Relaxed structures from a DFT study of the reaction O-H* + Hf(NMe2)4 → O-Hf(NMe2)3* + HNMe2 (first ligand exchange) on GaAs(110), with one OH on each top Ga and one H on each top As

They can include metastable forms and reference structures, such as a clean host or a free molecule. Learned potentials proposed many of the starting structures, and made any amorphous part.

A slab (As30C6Ga30H41HfN3O12), relaxed in r2SCAN+rVV10 with the first 42 atoms held:
123
Lattice="11.9803 0 0 0 11.2952 0 0 0 30" pbc="T T F"
H 0.693 4.458 6.005
H 4.683 4.457 6.003
H 8.671 4.458 6
H 0.688 10.106 6.002
H 4.677 10.106 6
H 8.676 10.107 6.001
O 3.862 4.509 6.504
O 7.853 4.507 6.505
O 11.853 4.505 6.507
O 3.858 10.156 6.505
O 7.857 10.155 6.505
O 11.848 10.156 6.504
H 2.028 2.266 6.864
H 6.022 2.264 6.863
H 10.014 2.266 6.864
H 2.027 7.912 6.863
H 6.022 7.912 6.863
H 10.016 7.911 6.863
Ga 0.007 5.607 7.942
Ga 4 5.609 7.94
Ga 7.993 5.608 7.941
Ga 0.006 11.257 7.94
Ga 3.999 11.257 7.94
Ga 7.994 11.256 7.94
As 2.003 1.36 8.065
As 5.997 1.359 8.065
As 9.991 1.36 8.066
As 2.004 7.007 8.065
As 5.997 7.007 8.065
As 9.991 7.006 8.065
Ga 1.995 2.848 10.015
Ga 5.989 2.847 10.014
Ga 9.982 2.848 10.015
As 0 4.254 9.992
As 3.993 4.253 9.988
As 7.986 4.253 9.988
Ga 1.995 8.495 10.015
Ga 5.989 8.495 10.014
Ga 9.983 8.493 10.014
As -0.001 9.901 9.988
As 3.993 9.901 9.988
As 7.987 9.9 9.988
Ga 4.004 0.018 11.969
Ga 7.981 0 11.985
Ga 11.973 0.024 11.984
As 2.004 1.425 12.004
As 5.995 1.432 11.995
As 9.97 1.426 12.005
Ga 4 5.647 11.997
Ga 7.982 5.641 12
Ga 11.977 5.64 12.001
As 1.996 7.056 11.984
As 5.991 7.061 12.006
As 9.983 7.054 11.989
Ga 1.986 8.53 13.926
As 4.03 9.87 13.929
As 7.967 9.862 13.949
Ga 2.026 2.848 13.998
Ga 9.947 2.836 14.008
Ga 5.986 2.896 13.953
As 11.977 4.212 14.002
As 3.994 4.297 14.037
As 7.982 4.291 14.041
Ga 9.984 8.486 13.964
As 11.968 9.91 13.975
Ga 6.004 8.382 14.074
As 2.006 1.312 15.94
As 6.008 1.408 15.895
As 2.009 7.049 15.856
As 9.97 6.993 15.908
Ga 4.054 11.283 15.903
As 9.952 1.283 15.951
Ga 0.015 5.622 15.982
Ga 7.926 11.176 15.994
Ga 11.979 11.209 16.047
Ga 4.117 5.731 16.061
Ga 7.853 5.706 16.085
As 6.003 7.249 16.229
H 1.858 7.979 17.044
H 3.78 9.177 16.955
H 5.958 2.301 17.105
H 10.054 7.939 17.079
H 2.033 2.184 17.166
H 9.971 2.163 17.177
O 4.247 9.962 17.27
O 7.621 10.006 17.324
O 0.155 4.463 17.392
O 0.132 10.12 17.499
H 2.932 4.456 17.623
O 7.868 4.624 17.551
O 3.852 4.746 17.579
H 8.723 4.199 17.672
H 11.28 10.055 17.978
H 11.968 4.887 18.239
H 4.051 7.447 18.385
Hf 6.119 9.533 18.462
H 8.367 7.742 18.745
H 4.363 1.704 18.913
H 3.539 0.138 19.063
H 5.933 6.213 19.142
H 6.77 1.836 19.23
N 4.554 7.815 19.191
N 5.632 0.047 19.274
C 4.369 0.735 19.441
H 7.681 0.365 19.639
H 2.987 9.179 19.565
C 6.724 0.874 19.765
C 5.198 6.644 19.822
C 8.323 8.005 19.807
H 4.458 5.875 20.055
C 3.555 8.415 20.095
H 9.299 8.442 20.079
N 7.234 8.923 20.067
H 8.218 7.062 20.367
H 4.174 0.957 20.501
H 2.865 7.659 20.485
H 5.702 6.973 20.728
H 6.602 1.105 20.833
H 4.073 8.879 20.937
C 7.133 9.248 21.466
H 6.334 9.973 21.632
H 8.069 9.684 21.849
H 6.925 8.362 22.091

A slab (As30C6Ga30H41HfN3O12), relaxed in r2SCAN+rVV10 with the first 42 atoms held:
123
Lattice="11.9803 0 0 0 11.2952 0 0 0 30" pbc="T T F"
H 0.693 4.458 6.005
H 4.682 4.457 6.003
H 8.671 4.458 6
H 0.688 10.106 6.002
H 4.677 10.106 6
H 8.676 10.107 6.001
O 3.862 4.509 6.504
O 7.853 4.507 6.505
O 11.853 4.505 6.507
O 3.858 10.156 6.504
O 7.857 10.155 6.505
O 11.848 10.156 6.504
H 2.028 2.266 6.864
H 6.022 2.264 6.863
H 10.014 2.266 6.864
H 2.027 7.912 6.863
H 6.022 7.912 6.863
H 10.016 7.911 6.863
Ga 0.007 5.608 7.942
Ga 4 5.609 7.94
Ga 7.993 5.608 7.94
Ga 0.006 11.257 7.94
Ga 3.999 11.257 7.94
Ga 7.994 11.256 7.94
As 2.003 1.36 8.065
As 5.998 1.359 8.064
As 9.991 1.36 8.066
As 2.004 7.007 8.065
As 5.997 7.007 8.065
As 9.991 7.006 8.065
Ga 1.995 2.848 10.015
Ga 5.989 2.847 10.014
Ga 9.982 2.848 10.015
As 0 4.254 9.992
As 3.993 4.253 9.988
As 7.986 4.253 9.988
Ga 1.995 8.494 10.015
Ga 5.989 8.495 10.014
Ga 9.983 8.494 10.014
As -0.001 9.901 9.988
As 3.993 9.901 9.988
As 7.987 9.9 9.988
Ga 3.992 0.022 11.967
Ga 7.99 0.006 11.981
Ga 11.974 0.009 11.999
As 1.995 1.428 12.006
As 5.993 1.426 11.991
As 9.977 1.429 12.009
Ga 7.986 5.644 12
Ga 11.975 5.636 12.003
Ga 4 5.654 11.99
As 1.992 7.055 11.988
As 5.993 7.063 12
As 9.986 7.056 11.991
Ga 5.987 2.903 13.937
As 4.013 9.87 13.922
As 7.98 9.867 13.942
Ga 9.956 2.84 14.013
Ga 2.019 2.865 13.991
As 11.973 4.231 14.015
As 3.997 4.302 14.021
As 7.983 4.294 14.041
Ga 6.003 8.414 14.044
Ga 1.987 8.496 13.956
Ga 9.98 8.466 13.983
As 11.971 9.892 14.001
Ga 4.049 0.001 15.881
As 2.013 1.335 15.931
As 6.015 1.402 15.866
As 2.015 6.999 15.901
As 9.948 6.966 15.934
As 9.96 1.29 15.959
Ga 11.977 5.61 16.043
Ga 4.155 5.736 16.036
Ga 7.937 11.179 15.985
Ga 7.798 5.725 16.07
Ga 0.014 11.222 16.062
As 5.993 7.312 16.197
H 3.74 9.223 16.984
H 5.98 2.276 17.09
H 1.89 7.948 17.077
H 10.02 7.916 17.103
H 2.088 2.21 17.155
H 9.971 2.177 17.18
O 4.233 10.001 17.272
O 7.62 10.031 17.332
O 11.942 4.543 17.513
O 7.57 4.643 17.53
O 3.961 4.674 17.517
O 0.2 10.158 17.525
H 8.384 4.225 17.83
H 4.832 4.42 17.847
H 0.843 4.422 17.881
H 11.341 9.983 17.961
H 4.039 7.496 18.357
Hf 6.105 9.576 18.457
H 8.352 7.782 18.773
H 4.359 1.755 18.897
H 3.537 0.193 19.057
H 6.767 1.887 19.215
H 5.922 6.287 19.176
N 4.521 7.867 19.174
N 5.63 0.099 19.257
C 4.37 0.789 19.43
H 2.939 9.227 19.503
H 7.683 0.416 19.606
C 6.725 0.921 19.744
C 5.153 6.704 19.828
C 8.289 8.045 19.835
H 4.409 5.93 20.04
C 3.501 8.472 20.053
H 9.26 8.481 20.123
N 7.197 8.963 20.076
H 8.176 7.102 20.393
H 2.807 7.717 20.435
H 4.18 1.014 20.49
H 6.614 1.148 20.815
H 5.622 7.036 20.751
H 4 8.949 20.898
C 7.074 9.29 21.473
H 6.273 10.015 21.627
H 8.004 9.726 21.869
H 6.857 8.405 22.097

A slab (As30C6Ga30H41HfN3O12), relaxed in r2SCAN+rVV10 with the first 42 atoms held:
123
Lattice="11.9803 0 0 0 11.2952 0 0 0 30" pbc="T T F"
H 0.693 4.458 6.005
H 4.682 4.457 6.003
H 8.671 4.458 6
H 0.688 10.106 6.002
H 4.677 10.106 6
H 8.676 10.107 6.001
O 3.862 4.509 6.504
O 7.853 4.507 6.505
O 11.853 4.505 6.507
O 3.858 10.156 6.504
O 7.857 10.155 6.505
O 11.848 10.156 6.504
H 2.028 2.266 6.864
H 6.022 2.264 6.863
H 10.014 2.266 6.864
H 2.027 7.912 6.863
H 6.022 7.912 6.863
H 10.016 7.911 6.863
Ga 0.007 5.608 7.942
Ga 4 5.609 7.94
Ga 7.993 5.608 7.94
Ga 0.006 11.257 7.94
Ga 3.999 11.257 7.94
Ga 7.994 11.256 7.94
As 2.003 1.36 8.065
As 5.998 1.359 8.064
As 9.991 1.36 8.066
As 2.004 7.007 8.065
As 5.997 7.007 8.065
As 9.991 7.006 8.065
Ga 1.995 2.848 10.015
Ga 5.989 2.847 10.014
Ga 9.982 2.848 10.015
As 0 4.254 9.992
As 3.993 4.253 9.988
As 7.986 4.253 9.988
Ga 1.995 8.494 10.015
Ga 5.989 8.495 10.014
Ga 9.983 8.494 10.014
As -0.001 9.901 9.988
As 3.993 9.901 9.988
As 7.987 9.9 9.988
Ga 4.004 0.014 11.983
Ga 11.972 0.013 11.991
As 1.998 1.418 11.992
As 5.996 1.423 11.999
As 9.975 1.419 11.99
Ga 3.999 5.63 12.011
Ga 7.982 5.647 11.993
Ga 11.976 5.654 11.991
As 2.001 7.051 11.967
As 5.988 7.058 11.993
As 9.98 7.064 11.999
Ga 7.983 11.285 12.006
Ga 1.991 8.541 13.883
Ga 1.988 2.837 13.98
Ga 5.983 2.812 14.013
Ga 9.984 2.866 13.954
As 3.992 4.245 14.039
As 7.973 4.241 13.994
As 0.004 4.262 13.998
Ga 5.995 8.471 13.982
Ga 9.992 8.485 13.988
As 4.009 9.896 13.967
As 7.989 9.886 14.018
As 11.97 9.923 14.002
As 1.99 7.105 15.82
As 1.992 1.341 15.922
As 9.984 1.393 15.895
As 9.986 6.982 15.941
As 5.989 1.294 15.958
Ga 7.979 5.576 16.038
Ga 0.057 5.654 16.023
As 5.983 6.991 15.954
Ga 3.967 11.195 16.037
Ga 3.935 5.656 16.068
Ga 8.028 11.239 16.078
Ga 11.953 11.259 16.08
H 1.962 8.069 16.973
H 5.984 2.225 17.141
H 2.014 2.278 17.097
H 9.938 2.296 17.101
H 6.016 7.934 17.128
H 9.992 7.897 17.138
O 8.058 4.382 17.408
O 3.805 10.072 17.434
O 0.447 4.644 17.494
O 8.156 10.169 17.534
O 11.616 10.244 17.541
O 3.754 4.667 17.577
H 2.815 4.595 17.799
H 9.078 10.128 17.822
H 11.655 4.23 17.892
H 0.388 9.773 17.948
H 7.538 4.653 18.17
H 3.89 2.474 18.718
H 2.35 7.077 18.918
H 0.592 7.118 19.073
H 1.518 2.602 19.169
H 4.81 1.06 19.274
H 4.639 7.868 19.316
Hf 3.149 10.265 19.256
C 3.949 1.707 19.503
C 1.53 7.499 19.503
N 1.579 8.948 19.517
N 2.723 0.923 19.601
H 6.271 8.489 19.607
H 0.648 1.195 19.788
C 1.578 1.76 19.876
C 5.27 8.383 20.053
H 11.551 9.328 20.117
H 4.182 2.217 20.449
N 4.707 9.671 20.409
H 1.611 7.092 20.522
C 0.603 9.483 20.46
H 0.727 10.564 20.587
H 1.624 2.196 20.885
H 5.35 7.717 20.924
H 6.541 10.554 20.978
C 5.527 10.375 21.367
H 0.707 9.02 21.452
H 5.085 0.045 21.618
H 5.63 9.804 22.301
